Relaxed surfaces of Ca2MgPd2 (Immm)

Miller indices refer to the conventional cell with roughly a = 4.3 Å, b = 5.8 Å, c = 8.8 Å. A slab's termination, or an adsorbate's site, needn't be the most stable one. Unless it was free, the lattice is the bulk crystal's, which may come from another functional.

A (001) slab (8 Ca, 4 Mg and 8 Pd atoms), relaxed in PBEsol:
20
Lattice="4.3047 0 0 0 5.8335 0 0 0 31.709" pbc="T T F"
Ca 0 0 7.664
Mg 0 2.917 9.138
Pd 2.152 1.367 9.298
Pd 2.152 4.467 9.298
Ca 0 0 11.04
Ca 2.152 2.917 11.877
Mg 2.152 0 13.666
Pd 0 1.55 13.672
Pd 0 4.283 13.672
Ca 2.152 2.917 15.41
Ca 0 0 16.299
Pd 2.152 1.367 18.037
Mg 0 2.917 18.043
Pd 2.152 4.467 18.037
Ca 0 0 19.832
Ca 2.152 2.917 20.668
Pd 0 1.55 22.411
Pd 0 4.284 22.411
Mg 2.152 0 22.571
Ca 2.152 2.917 24.045

A (112) slab (12 Ca, 6 Mg and 12 Pd atoms), relaxed in PBEsol:
30
Lattice="5.694 0 0 -1.361 7.1209 0 0 0 29.8931" pbc="T T F"
Ca 3.672 3.414 7.864
Pd -0.621 5.934 7.917
Mg 0.804 1.414 8.049
Ca 2.264 6.687 8.425
Pd 0.868 3.914 8.855
Pd 2.465 1.802 10.125
Ca -0.414 6.233 10.654
Mg 2.461 4.373 10.871
Ca -0.408 2.508 11.1
Pd 2.445 6.954 11.506
Pd 4.036 4.706 12.963
Ca 2.577 2.003 13.293
Mg 5.411 0.164 13.602
Ca 1.22 5.435 13.862
Pd -0.247 2.734 14.227
Pd 1.344 0.504 15.666
Ca 4.21 4.923 16.031
Mg 1.38 3.074 16.291
Ca 4.214 1.234 16.6
Pd 1.394 5.653 16.93
Pd 2.986 3.405 18.387
Ca 1.505 0.73 18.793
Mg 2.97 5.986 19.023
Ca 0.15 4.126 19.239
Pd 4.326 1.435 19.768
Pd -1.131 6.444 21.038
Ca 3.166 3.672 21.468
Mg 0.293 1.824 21.844
Pd 0.357 4.424 21.977
Ca 1.758 6.945 22.029

A (013) slab (12 Ca, 6 Mg and 12 Pd atoms), relaxed in PBEsol:
30
Lattice="4.3047 0 0 2.1524 9.7902 0 0 0 29.4912" pbc="T T F"
Pd 2.152 5.987 7.926
Ca 4.305 1.291 7.983
Mg 4.305 4.547 8.031
Ca 4.305 7.884 8.459
Pd 2.152 3.213 8.904
Pd 2.152 0.701 10.016
Ca 2.152 5.738 10.635
Mg 2.152 9.118 10.747
Ca 4.305 2.764 11.057
Pd 4.305 7.777 11.534
Pd 4.305 5.322 12.777
Ca 2.152 0.546 13.145
Mg 2.152 3.926 13.461
Ca 2.152 7.348 13.696
Pd 4.305 2.545 14.132
Pd 4.305 0.119 15.359
Ca 4.305 5.106 15.795
Mg 4.305 8.528 16.03
Ca 2.152 2.118 16.347
Pd 2.152 7.132 16.714
Pd 2.152 4.678 17.958
Ca 2.152 9.69 18.434
Mg 4.305 3.336 18.744
Ca 4.305 6.716 18.856
Pd 2.152 1.963 19.475
Pd 4.305 9.241 20.588
Ca 2.152 4.57 21.032
Ca 4.305 1.372 21.508
Mg 2.152 7.907 21.461
Pd 4.305 6.468 21.565

A (011) slab (6 Ca, 3 Mg and 6 Pd atoms), relaxed in PBEsol:
15
Lattice="4.3047 0 0 2.1524 5.2715 0 0 0 27.6522" pbc="T T F"
Ca 4.305 5.098 7.444
Pd 2.152 3.036 7.919
Mg 4.305 2.027 8.925
Pd 2.152 1.167 10.236
Ca 2.152 4.264 10.43
Ca 4.305 1.894 12.361
Pd 4.305 4.948 12.543
Mg 2.152 4.088 13.826
Pd 4.305 3.227 15.109
Ca 2.152 1.009 15.291
Ca 2.152 3.911 17.222
Pd 4.305 1.737 17.417
Mg 2.152 0.877 18.727
Pd 2.152 5.139 19.733
Ca 4.305 3.077 20.208
